Relaxed structures from a DFT study of Mg on Zn's site at the inversion domain boundary of the type IDB* on (10-10) in ZnO (P63mc)

They can include metastable forms and reference structures, such as a clean host or a free molecule. Learned potentials proposed many of the starting structures, and made any amorphous part.

A guest at one site (MgO144Zn143), relaxed in r2SCAN:
288
Lattice="9.7068 0 0 0 10.4233 0 0 0 33.7427" pbc="T T T"
O -0.001 3.209 0.872
O 3.237 3.209 0.872
O 6.472 3.209 0.874
Zn 0 5.188 0.876
Zn 3.237 5.188 0.876
Zn 6.472 5.188 0.877
O 0.003 8.421 0.876
O 3.234 8.421 0.875
O 6.472 8.421 0.875
Zn 0.005 10.402 0.872
Zn 3.232 10.402 0.872
Zn 6.471 10.4 0.878
O 1.618 0.599 1.815
O 4.852 0.601 1.811
O 8.091 0.602 1.81
Zn 1.618 2.576 1.797
Zn 4.854 2.58 1.807
Zn 8.089 2.58 1.806
O 1.618 5.811 1.812
O 4.854 5.816 1.809
O 8.09 5.816 1.809
Zn 1.618 7.788 1.815
Zn 4.853 7.795 1.807
Zn 8.09 7.795 1.807
O 1.618 3.194 3.675
O 4.854 3.21 3.675
O 8.088 3.21 3.675
Zn 1.618 5.174 3.679
Zn 4.854 5.19 3.679
Zn 8.089 5.19 3.679
O 1.618 8.438 3.676
O 4.852 8.421 3.676
O 8.091 8.421 3.677
Mg 1.618 10.408 3.679
Zn 4.854 10.403 3.686
Zn 8.089 10.402 3.685
O 0.005 0.599 4.608
O 3.23 0.599 4.608
O 6.472 0.605 4.613
Zn 3.243 2.573 4.607
Zn 6.471 2.58 4.603
Zn 9.699 2.573 4.607
O 0.003 5.811 4.609
O 3.233 5.811 4.608
O 6.471 5.816 4.61
Zn 0.007 7.785 4.598
Zn 3.229 7.785 4.598
Zn 6.471 7.791 4.601
O -0.001 3.217 6.474
O 3.236 3.216 6.474
O 6.471 3.217 6.473
Zn 0.001 5.198 6.489
Zn 3.235 5.198 6.489
Zn 6.471 5.198 6.489
O 0 8.428 6.47
O 3.235 8.428 6.47
O 6.471 8.428 6.472
Zn 3.241 10.412 6.487
Zn 6.471 10.409 6.491
Zn 9.701 10.411 6.487
O 1.618 0.587 7.398
O 4.854 0.59 7.403
O 8.088 0.59 7.403
Zn 1.618 2.616 7.385
Zn 4.854 2.619 7.388
Zn 8.088 2.619 7.388
O 1.618 5.802 7.4
O 4.853 5.8 7.4
O 8.089 5.8 7.4
Zn 1.618 7.832 7.385
Zn 4.853 7.829 7.383
Zn 8.09 7.83 7.384
Zn 1.618 0.629 9.367
Zn 4.853 0.631 9.371
Zn 8.089 0.631 9.371
O 1.618 2.659 9.353
O 4.853 2.66 9.355
O 8.089 2.66 9.355
Zn 1.618 5.843 9.368
Zn 4.853 5.843 9.368
Zn 8.089 5.843 9.368
O 1.618 7.872 9.353
O 4.853 7.872 9.352
O 8.089 7.872 9.352
O 0 0.032 10.282
O 3.235 0.032 10.281
O 6.471 0.032 10.283
Zn 0.001 3.263 10.265
Zn 3.235 3.263 10.265
Zn 6.471 3.264 10.266
O 0 5.244 10.281
O 3.235 5.244 10.281
O 6.471 5.244 10.281
Zn 0 8.474 10.265
Zn 3.236 8.475 10.265
Zn 6.471 8.474 10.264
O 0 2.645 12.144
O 3.235 2.645 12.143
O 6.471 2.645 12.144
O 0 7.856 12.143
O 3.236 7.856 12.143
O 6.471 7.857 12.143
Zn 0 0.67 12.152
Zn 3.235 0.67 12.152
Zn 6.471 0.67 12.153
Zn 0 5.881 12.151
Zn 3.236 5.881 12.151
Zn 6.471 5.882 12.152
O 1.618 0.038 13.078
O 4.853 0.038 13.078
O 8.089 0.038 13.078
Zn 1.618 3.271 13.075
Zn 4.853 3.271 13.075
Zn 8.089 3.271 13.075
O 1.618 5.25 13.078
O 4.853 5.25 13.078
O 8.089 5.25 13.078
Zn 1.618 8.482 13.074
Zn 4.853 8.483 13.074
Zn 8.089 8.482 13.074
Zn 1.618 0.666 14.947
Zn 4.853 0.666 14.947
Zn 8.089 0.666 14.947
O 1.618 2.644 14.944
O 4.853 2.644 14.944
O 8.089 2.644 14.944
Zn 1.618 5.878 14.947
Zn 4.853 5.878 14.947
Zn 8.089 5.878 14.947
O 1.618 7.856 14.944
O 4.853 7.856 14.944
O 8.089 7.856 14.944
O 0 0.038 15.879
O 3.236 0.038 15.879
O 6.471 0.038 15.879
Zn 0 3.272 15.877
Zn 3.236 3.272 15.877
Zn 6.471 3.271 15.877
O 0 5.25 15.879
O 3.236 5.25 15.879
O 6.471 5.25 15.879
Zn 0 8.483 15.877
Zn 3.236 8.483 15.877
Zn 6.471 8.483 15.877
Zn 0 0.665 17.748
Zn 3.236 0.665 17.748
Zn 6.471 0.665 17.748
O 0 2.644 17.746
O 3.236 2.644 17.746
O 6.471 2.644 17.746
Zn 0 5.877 17.748
Zn 3.236 5.877 17.748
Zn 6.471 5.877 17.748
O 0 7.856 17.745
O 3.236 7.856 17.745
O 6.471 7.856 17.745
O 1.618 0.038 18.681
O 4.854 0.038 18.681
O 8.089 0.038 18.681
Zn 1.618 3.272 18.678
Zn 4.854 3.272 18.678
Zn 8.089 3.272 18.678
O 1.618 5.25 18.681
O 4.854 5.25 18.681
O 8.089 5.25 18.681
Zn 1.618 8.483 18.678
Zn 4.854 8.483 18.678
Zn 8.089 8.483 18.678
O 1.618 2.643 20.547
O 4.854 2.643 20.547
O 8.089 2.643 20.547
O 1.618 7.855 20.547
O 4.854 7.855 20.547
O 8.089 7.855 20.547
Zn 1.618 0.664 20.551
Zn 4.854 0.664 20.551
Zn 8.089 0.664 20.551
Zn 1.618 5.876 20.551
Zn 4.854 5.876 20.551
Zn 8.089 5.876 20.551
O 0 0.038 21.481
O 3.236 0.038 21.481
O 6.472 0.038 21.481
Zn 0 3.274 21.473
Zn 3.236 3.274 21.473
Zn 6.471 3.274 21.473
O 0 5.25 21.481
O 3.236 5.25 21.481
O 6.472 5.25 21.481
Zn 0 8.486 21.473
Zn 3.236 8.486 21.473
Zn 6.471 8.486 21.473
O 0 2.636 23.343
O 3.236 2.637 23.343
O 6.472 2.637 23.343
O 0 7.848 23.343
O 3.236 7.848 23.343
O 6.472 7.848 23.343
Zn 0 0.656 23.36
Zn 3.236 0.656 23.36
Zn 6.472 0.656 23.36
Zn 0 5.867 23.36
Zn 3.236 5.867 23.36
Zn 6.472 5.867 23.36
O 1.618 0.053 24.271
O 4.854 0.053 24.271
O 8.089 0.053 24.271
Zn 1.618 3.235 24.256
Zn 4.854 3.235 24.256
Zn 8.089 3.235 24.256
O 1.618 5.264 24.271
O 4.854 5.264 24.271
O 8.089 5.264 24.271
Zn 1.618 8.447 24.256
Zn 4.854 8.447 24.256
Zn 8.089 8.447 24.256
Zn 1.618 0.011 26.24
Zn 4.854 0.011 26.239
Zn 8.089 0.011 26.239
O 1.618 3.194 26.224
O 4.854 3.194 26.224
O 8.089 3.194 26.224
Zn 1.618 5.223 26.24
Zn 4.854 5.223 26.24
Zn 8.089 5.223 26.24
O 1.618 8.405 26.224
O 4.854 8.405 26.224
O 8.089 8.405 26.224
Zn 0 2.591 27.135
Zn 3.236 2.591 27.135
Zn 6.472 2.591 27.135
Zn 0 7.802 27.136
Zn 3.236 7.802 27.136
Zn 6.472 7.802 27.136
O 0 0.61 27.152
O 3.236 0.61 27.152
O 6.472 0.61 27.152
O 0 5.821 27.152
O 3.236 5.821 27.152
O 6.472 5.821 27.152
O 0 3.209 29.014
O 3.236 3.209 29.014
O 6.472 3.209 29.013
Zn 0 5.184 29.022
Zn 3.236 5.184 29.023
Zn 6.472 5.184 29.023
O 0 8.42 29.014
O 3.236 8.42 29.014
O 6.472 8.42 29.014
Zn 0 10.395 29.022
Zn 3.236 10.395 29.022
Zn 6.472 10.395 29.022
O 1.618 0.604 29.948
O 4.854 0.604 29.949
O 8.089 0.604 29.949
Zn 1.618 2.583 29.944
Zn 4.854 2.583 29.945
Zn 8.089 2.583 29.945
O 1.618 5.815 29.949
O 4.854 5.815 29.949
O 8.089 5.815 29.949
Zn 1.618 7.794 29.945
Zn 4.854 7.794 29.946
Zn 8.09 7.794 29.946
O 1.618 3.209 31.814
O 4.855 3.209 31.814
O 8.089 3.21 31.814
Zn 1.618 5.188 31.818
Zn 4.854 5.188 31.818
Zn 8.089 5.188 31.818
O 1.618 8.421 31.815
O 4.854 8.42 31.816
O 8.09 8.42 31.816
Zn 1.618 10.399 31.816
Zn 4.855 10.398 31.818
Zn 8.088 10.398 31.818
O 0 0.604 32.747
O 3.236 0.604 32.747
Zn 0 2.583 32.746
Zn 3.237 2.583 32.746
Zn 6.472 2.582 32.748
Zn 6.472 7.794 32.749
O 6.472 0.603 32.752
O 0.001 5.815 32.75
O 3.236 5.815 32.75
O 6.472 5.815 32.751
Zn 0.001 7.794 32.75
Zn 3.235 7.794 32.75

A guest at one site (MgO144Zn143), relaxed in r2SCAN:
288
Lattice="9.7068 0 0 0 10.4233 0 0 0 33.7427" pbc="T T T"
O 0.005 3.204 0.877
O 3.23 3.203 0.877
O 6.47 3.209 0.871
Zn 3.244 5.181 0.871
Zn 6.471 5.188 0.875
Zn 9.699 5.182 0.872
O 0.003 8.416 0.876
O 3.233 8.416 0.876
O 6.471 8.42 0.874
Zn 0.007 10.394 0.88
Zn 3.228 10.393 0.881
Zn 6.47 10.399 0.877
O 1.617 0.62 1.81
O 4.851 0.601 1.808
O 8.09 0.601 1.808
Mg 1.617 2.589 1.808
Zn 4.853 2.582 1.801
Zn 8.088 2.581 1.8
O 1.618 5.797 1.81
O 4.854 5.814 1.81
O 8.088 5.814 1.81
Zn 1.618 7.777 1.807
Zn 4.853 7.792 1.807
Zn 8.089 7.793 1.807
O 1.617 3.204 3.671
O 4.85 3.206 3.674
O 8.09 3.206 3.674
Zn 1.618 5.182 3.689
Zn 4.853 5.186 3.68
Zn 8.089 5.186 3.68
O 1.617 8.416 3.673
O 4.853 8.421 3.676
O 8.089 8.421 3.676
Zn 1.617 10.394 3.672
Zn 4.852 10.401 3.679
Zn 8.088 10.401 3.679
O 0.001 0.602 4.609
O 3.233 0.602 4.609
O 6.47 0.602 4.61
Zn 0.003 2.579 4.606
Zn 3.23 2.579 4.607
Zn 6.47 2.577 4.599
O 3.236 5.814 4.612
O 6.471 5.813 4.61
O 9.706 5.813 4.612
Zn 3.235 7.789 4.602
Zn 6.471 7.789 4.601
Zn 9.706 7.789 4.602
O 3.235 3.216 6.475
O 6.47 3.215 6.471
O 9.705 3.216 6.475
Zn 3.236 5.197 6.492
Zn 6.471 5.196 6.489
Zn 9.706 5.197 6.491
O -0.001 8.427 6.472
O 3.235 8.427 6.472
O 6.471 8.427 6.472
Zn 0 10.408 6.487
Zn 3.234 10.408 6.487
Zn 6.47 10.408 6.488
O 1.617 0.588 7.4
O 4.852 0.587 7.4
O 8.089 0.587 7.4
Zn 1.617 2.617 7.387
Zn 4.854 2.617 7.385
Zn 8.087 2.616 7.385
O 1.617 5.8 7.401
O 4.854 5.8 7.401
O 8.088 5.8 7.401
Zn 1.617 7.829 7.385
Zn 4.853 7.829 7.385
Zn 8.088 7.829 7.385
Zn 1.617 0.63 9.369
Zn 4.853 0.63 9.368
Zn 8.089 0.63 9.368
O 1.617 2.659 9.355
O 4.853 2.659 9.353
O 8.088 2.659 9.353
Zn 1.617 5.842 9.369
Zn 4.853 5.842 9.369
Zn 8.088 5.842 9.369
O 1.617 7.871 9.354
O 4.853 7.871 9.353
O 8.089 7.871 9.353
O -0.001 0.032 10.281
O 3.235 0.032 10.281
O 6.471 0.032 10.281
Zn -0.001 3.263 10.265
Zn 3.236 3.263 10.265
Zn 6.471 3.262 10.265
O -0.001 5.243 10.281
O 3.235 5.243 10.281
O 6.471 5.243 10.282
Zn 0 8.474 10.265
Zn 3.235 8.474 10.265
Zn 6.471 8.474 10.265
O 0 2.645 12.143
O 3.235 2.645 12.143
O 6.471 2.645 12.143
O 0 7.857 12.143
O 3.235 7.857 12.143
O 6.471 7.857 12.143
Zn 0 0.67 12.152
Zn 3.235 0.67 12.151
Zn 6.471 0.67 12.151
Zn 0 5.882 12.152
Zn 3.235 5.882 12.152
Zn 6.471 5.882 12.152
O 1.618 0.039 13.078
O 4.853 0.039 13.078
O 8.089 0.039 13.078
Zn 1.618 3.271 13.074
Zn 4.853 3.272 13.074
Zn 8.089 3.272 13.074
O 1.618 5.25 13.078
O 4.853 5.25 13.078
O 8.089 5.25 13.078
Zn 1.618 8.483 13.074
Zn 4.853 8.483 13.074
Zn 8.089 8.483 13.074
Zn 1.618 0.667 14.947
Zn 4.853 0.667 14.947
Zn 8.089 0.667 14.947
O 1.618 2.646 14.944
O 4.853 2.645 14.944
O 8.089 2.646 14.944
Zn 1.618 5.879 14.947
Zn 4.853 5.879 14.947
Zn 8.089 5.879 14.947
O 1.618 7.857 14.944
O 4.853 7.857 14.944
O 8.089 7.857 14.944
O 0 0.04 15.879
O 3.236 0.04 15.879
O 6.471 0.04 15.879
Zn 0 3.273 15.877
Zn 3.236 3.273 15.877
Zn 6.471 3.273 15.877
O 0 5.251 15.879
O 3.236 5.251 15.879
O 6.471 5.251 15.879
Zn 0 8.484 15.877
Zn 3.236 8.484 15.877
Zn 6.471 8.484 15.877
Zn 0 0.667 17.748
Zn 3.236 0.667 17.748
Zn 6.471 0.667 17.748
O 0 2.645 17.745
O 3.236 2.645 17.745
O 6.471 2.645 17.746
Zn 0 5.879 17.748
Zn 3.236 5.879 17.748
Zn 6.471 5.879 17.748
O 0 7.857 17.746
O 3.236 7.857 17.746
O 6.471 7.857 17.746
O 1.618 0.04 18.681
O 4.853 0.04 18.681
O 8.089 0.04 18.681
Zn 1.618 3.273 18.678
Zn 4.853 3.273 18.678
Zn 8.089 3.273 18.678
O 1.618 5.251 18.681
O 4.853 5.251 18.681
O 8.089 5.251 18.681
Zn 1.618 8.485 18.678
Zn 4.853 8.485 18.678
Zn 8.089 8.485 18.678
O 1.618 2.645 20.546
O 4.854 2.645 20.547
O 8.089 2.645 20.547
O 1.618 7.856 20.547
O 4.854 7.856 20.547
O 8.089 7.856 20.547
Zn 1.618 0.666 20.551
Zn 4.854 0.666 20.551
Zn 8.089 0.666 20.551
Zn 1.618 5.877 20.551
Zn 4.854 5.877 20.551
Zn 8.089 5.877 20.551
O 0 0.039 21.482
O 3.236 0.039 21.482
O 6.471 0.039 21.482
Zn 0 3.276 21.473
Zn 3.236 3.276 21.473
Zn 6.471 3.276 21.473
O 0 5.251 21.481
O 3.236 5.251 21.481
O 6.471 5.251 21.482
Zn 0 8.488 21.473
Zn 3.236 8.488 21.473
Zn 6.471 8.488 21.473
O 0 2.637 23.343
O 3.236 2.638 23.343
O 6.471 2.638 23.343
O 0 7.849 23.343
O 3.236 7.849 23.343
O 6.471 7.849 23.343
Zn 0 0.657 23.36
Zn 3.236 0.657 23.36
Zn 6.471 0.657 23.36
Zn 0 5.868 23.36
Zn 3.236 5.868 23.36
Zn 6.471 5.868 23.36
O 1.618 0.054 24.272
O 4.853 0.054 24.272
O 8.089 0.054 24.272
Zn 1.618 3.236 24.256
Zn 4.853 3.236 24.256
Zn 8.089 3.236 24.256
O 1.618 5.265 24.271
O 4.853 5.265 24.271
O 8.089 5.265 24.271
Zn 1.618 8.448 24.256
Zn 4.853 8.448 24.256
Zn 8.089 8.448 24.256
Zn 1.618 0.011 26.24
Zn 4.853 0.011 26.24
Zn 8.089 0.011 26.24
O 1.618 3.194 26.224
O 4.853 3.194 26.224
O 8.089 3.194 26.224
Zn 1.618 5.223 26.239
Zn 4.853 5.223 26.239
Zn 8.089 5.223 26.24
O 1.618 8.406 26.224
O 4.853 8.406 26.225
O 8.089 8.406 26.225
Zn 0 2.591 27.136
Zn 3.235 2.591 27.136
Zn 6.471 2.591 27.135
Zn 0 7.802 27.136
Zn 3.236 7.802 27.136
Zn 6.471 7.803 27.136
O 0 0.61 27.153
O 3.236 0.61 27.153
O 6.471 0.61 27.153
O 0 5.822 27.152
O 3.236 5.822 27.152
O 6.471 5.822 27.151
O 0.001 3.208 29.014
O 3.235 3.208 29.014
O 6.471 3.208 29.013
Zn 0 5.183 29.023
Zn 3.235 5.183 29.022
Zn 6.471 5.183 29.021
O 0 8.42 29.014
O 3.235 8.42 29.014
O 6.471 8.42 29.014
Zn 0 10.395 29.023
Zn 3.235 10.395 29.023
Zn 6.471 10.395 29.023
O 1.618 0.603 29.95
O 4.853 0.603 29.95
Zn 1.618 2.582 29.947
Zn 4.853 2.582 29.943
Zn 8.089 2.582 29.944
O 1.618 5.815 29.95
O 4.854 5.815 29.948
O 8.089 5.815 29.948
Zn 1.618 7.794 29.946
Zn 4.853 7.794 29.945
Zn 8.089 7.794 29.945
O 8.089 0.603 29.95
O 1.617 3.206 31.818
O 4.854 3.209 31.812
O 8.088 3.209 31.813
Zn 1.618 5.184 31.818
Zn 4.854 5.187 31.816
Zn 8.088 5.187 31.816
O 1.618 8.421 31.816
O 4.853 8.42 31.816
O 8.089 8.42 31.816
Zn 1.618 10.4 31.819
Zn 4.852 10.398 31.819
Zn 8.09 10.398 31.819
Zn 6.471 2.581 32.746
O -0.001 5.814 32.749
O 3.236 5.814 32.749
O 6.471 5.815 32.75
Zn 0 7.793 32.748
Zn 3.235 7.793 32.749
Zn 6.471 7.793 32.749
O 0 0.602 32.753
O 3.235 0.602 32.753
O 6.471 0.603 32.75
Zn 3.241 2.583 32.751
Zn 9.701 2.583 32.751

A guest at one site (MgO144Zn143), relaxed in r2SCAN:
288
Lattice="9.7068 0 0 0 10.4233 0 0 0 33.7427" pbc="T T T"
O 0 3.193 0.873
O 3.237 3.21 0.873
O 6.471 3.21 0.873
Zn 0 5.173 0.875
Zn 3.236 5.189 0.875
Zn 6.471 5.189 0.875
O 0 8.439 0.874
O 3.234 8.421 0.875
O 6.473 8.421 0.875
Mg 0 10.408 0.875
Zn 3.236 10.402 0.882
Zn 6.471 10.402 0.882
O 1.613 0.6 1.806
O 4.854 0.605 1.811
O 8.095 0.6 1.806
Zn 1.626 2.577 1.811
Zn 4.854 2.584 1.807
Zn 8.082 2.577 1.811
O 1.615 5.811 1.807
O 4.854 5.816 1.809
O 8.092 5.811 1.807
Zn 1.611 7.789 1.802
Zn 4.854 7.794 1.806
Zn 8.096 7.789 1.802
O 1.619 3.21 3.677
O 4.854 3.211 3.676
O 8.089 3.21 3.677
Zn 1.618 5.189 3.679
Zn 4.854 5.19 3.679
Zn 8.09 5.189 3.679
O 1.618 8.422 3.672
O 4.854 8.422 3.675
O 8.089 8.422 3.672
Zn 1.624 10.403 3.677
Zn 4.854 10.401 3.681
Zn 8.083 10.403 3.677
O 0 0.602 4.607
O 3.237 0.605 4.612
O 6.47 0.605 4.612
Zn 0 2.577 4.602
Zn 3.237 2.58 4.604
Zn 6.471 2.58 4.604
O 0 5.817 4.609
O 3.236 5.816 4.61
O 6.472 5.815 4.61
Zn 0 7.792 4.6
Zn 3.235 7.791 4.6
Zn 6.472 7.791 4.6
O 0 3.216 6.471
O 3.236 3.217 6.474
O 6.471 3.217 6.474
Zn 0 5.197 6.487
Zn 3.236 5.198 6.488
Zn 6.472 5.198 6.488
O 0 8.428 6.471
O 3.236 8.428 6.471
O 6.472 8.428 6.471
Zn 0 10.409 6.486
Zn 3.236 10.408 6.49
Zn 6.471 10.408 6.49
O 1.617 0.589 7.399
O 4.854 0.588 7.401
O 8.09 0.589 7.399
Zn 1.618 2.618 7.385
Zn 4.854 2.618 7.386
Zn 8.09 2.618 7.385
O 1.618 5.8 7.399
O 4.854 5.8 7.399
O 8.09 5.8 7.399
Zn 1.618 7.829 7.384
Zn 4.854 7.829 7.384
Zn 8.089 7.829 7.384
Zn 1.618 0.63 9.368
Zn 4.854 0.63 9.369
Zn 8.089 0.63 9.368
O 1.618 2.659 9.353
O 4.854 2.659 9.354
O 8.089 2.659 9.353
Zn 1.618 5.841 9.368
Zn 4.854 5.842 9.368
Zn 8.089 5.842 9.368
O 1.618 7.871 9.352
O 4.854 7.871 9.352
O 8.089 7.871 9.352
O 0 0.031 10.281
O 3.235 0.031 10.281
O 6.472 0.031 10.281
Zn 0 3.262 10.264
Zn 3.235 3.262 10.265
Zn 6.472 3.262 10.264
O 0 5.243 10.28
O 3.236 5.243 10.28
O 6.471 5.243 10.28
Zn 0 8.473 10.264
Zn 3.236 8.473 10.264
Zn 6.471 8.473 10.264
O 0 2.643 12.143
O 3.236 2.643 12.143
O 6.471 2.643 12.143
O 0 7.855 12.142
O 3.236 7.855 12.142
O 6.471 7.855 12.142
Zn 0 0.668 12.151
Zn 3.236 0.668 12.151
Zn 6.472 0.668 12.151
Zn 0 5.88 12.151
Zn 3.236 5.88 12.151
Zn 6.471 5.88 12.151
O 1.618 0.037 13.078
O 4.854 0.037 13.077
O 8.089 0.037 13.078
Zn 1.618 3.269 13.074
Zn 4.854 3.269 13.074
Zn 8.089 3.269 13.074
O 1.618 5.248 13.077
O 4.854 5.248 13.077
O 8.089 5.248 13.077
Zn 1.618 8.481 13.073
Zn 4.854 8.481 13.073
Zn 8.089 8.481 13.073
Zn 1.618 0.665 14.946
Zn 4.854 0.665 14.946
Zn 8.089 0.665 14.946
O 1.618 2.643 14.943
O 4.854 2.643 14.943
O 8.089 2.643 14.943
Zn 1.618 5.876 14.946
Zn 4.854 5.876 14.946
Zn 8.089 5.876 14.946
O 1.618 7.855 14.943
O 4.854 7.855 14.943
O 8.089 7.855 14.943
O 0 0.037 15.879
O 3.236 0.037 15.878
O 6.471 0.037 15.879
Zn 0 3.27 15.877
Zn 3.236 3.27 15.877
Zn 6.471 3.27 15.877
O 0 5.249 15.879
O 3.236 5.249 15.878
O 6.471 5.249 15.878
Zn 0 8.482 15.877
Zn 3.236 8.482 15.876
Zn 6.471 8.482 15.876
Zn 0 0.664 17.747
Zn 3.236 0.664 17.747
Zn 6.471 0.664 17.747
O 0 2.643 17.745
O 3.236 2.643 17.745
O 6.471 2.643 17.745
Zn 0 5.876 17.747
Zn 3.236 5.876 17.747
Zn 6.471 5.876 17.747
O 0 7.854 17.745
O 3.236 7.854 17.745
O 6.471 7.854 17.745
O 1.618 0.037 18.68
O 4.854 0.037 18.68
O 8.089 0.037 18.68
Zn 1.618 3.271 18.677
Zn 4.854 3.271 18.677
Zn 8.089 3.271 18.677
O 1.618 5.249 18.68
O 4.854 5.249 18.68
O 8.089 5.249 18.68
Zn 1.618 8.482 18.677
Zn 4.854 8.482 18.677
Zn 8.089 8.482 18.677
Zn 1.618 0.663 20.55
Zn 4.854 0.663 20.55
Zn 8.089 0.663 20.55
O 1.618 2.642 20.546
O 4.854 2.642 20.546
O 8.089 2.642 20.546
Zn 1.618 5.875 20.55
Zn 4.854 5.875 20.55
Zn 8.089 5.875 20.55
O 1.618 7.854 20.546
O 4.854 7.854 20.546
O 8.089 7.854 20.546
O 0 0.037 21.481
O 3.236 0.037 21.481
O 6.471 0.037 21.481
Zn 0 3.274 21.473
Zn 3.236 3.274 21.472
Zn 6.471 3.274 21.472
O 0 5.249 21.481
O 3.236 5.249 21.481
O 6.471 5.249 21.481
Zn 0 8.486 21.473
Zn 3.236 8.486 21.473
Zn 6.471 8.486 21.473
O 0 2.637 23.343
O 3.236 2.637 23.343
O 6.472 2.637 23.343
O 0 7.848 23.343
O 3.236 7.848 23.343
O 6.472 7.848 23.343
Zn 0 0.656 23.359
Zn 3.236 0.656 23.359
Zn 6.471 0.656 23.359
Zn 0 5.868 23.359
Zn 3.236 5.868 23.359
Zn 6.472 5.868 23.359
O 1.618 0.053 24.27
O 4.854 0.053 24.27
O 8.089 0.053 24.27
Zn 1.618 3.236 24.255
Zn 4.854 3.236 24.255
Zn 8.089 3.236 24.255
O 1.618 5.265 24.271
O 4.854 5.265 24.271
O 8.089 5.265 24.271
Zn 1.618 8.447 24.256
Zn 4.854 8.447 24.256
Zn 8.089 8.447 24.256
Zn 1.619 0.012 26.239
Zn 4.854 0.011 26.239
Zn 8.089 0.012 26.239
O 1.619 3.194 26.224
O 4.854 3.194 26.223
O 8.089 3.194 26.224
Zn 1.618 5.223 26.239
Zn 4.854 5.224 26.239
Zn 8.089 5.223 26.239
O 1.618 8.406 26.224
O 4.854 8.406 26.224
O 8.089 8.406 26.224
Zn 0 2.592 27.134
Zn 3.236 2.591 27.135
Zn 6.471 2.591 27.135
Zn 0 7.803 27.136
Zn 3.236 7.803 27.136
Zn 6.472 7.803 27.136
O 0 0.611 27.15
O 3.236 0.61 27.152
O 6.471 0.61 27.152
O 0 5.822 27.151
O 3.236 5.822 27.152
O 6.472 5.822 27.152
O 0.001 3.21 29.013
O 3.237 3.21 29.013
O 6.471 3.21 29.013
Zn 0 5.185 29.022
Zn 3.236 5.185 29.022
Zn 6.472 5.185 29.022
O 0 8.421 29.014
O 3.236 8.421 29.015
O 6.472 8.421 29.015
Zn 0 10.396 29.02
Zn 3.237 10.396 29.022
Zn 6.47 10.396 29.022
O 1.619 0.605 29.946
O 8.089 0.605 29.946
Zn 1.619 2.584 29.942
Zn 4.854 2.584 29.945
Zn 8.089 2.584 29.942
O 1.618 5.816 29.949
O 4.854 5.816 29.949
O 8.09 5.816 29.949
Zn 1.618 7.795 29.947
Zn 4.854 7.795 29.946
Zn 8.09 7.795 29.947
O 4.854 0.605 29.95
O 1.62 3.21 31.813
O 4.854 3.21 31.815
O 8.088 3.21 31.813
Zn 1.619 5.188 31.818
Zn 4.854 5.188 31.818
Zn 8.089 5.188 31.818
O 1.616 8.421 31.816
O 4.854 8.422 31.815
O 8.091 8.421 31.816
Zn 1.614 10.402 31.813
Zn 4.854 10.4 31.82
Zn 8.094 10.402 31.813
Zn 0 2.577 32.738
Zn 3.236 2.581 32.748
Zn 6.472 2.581 32.748
O 3.236 5.817 32.75
O 6.472 5.817 32.75
Zn 3.236 7.796 32.748
Zn 6.472 7.796 32.748
O 0.001 0.6 32.755
O 3.234 0.602 32.751
O 6.474 0.602 32.751
O 0 5.811 32.753
Zn 0 7.789 32.756
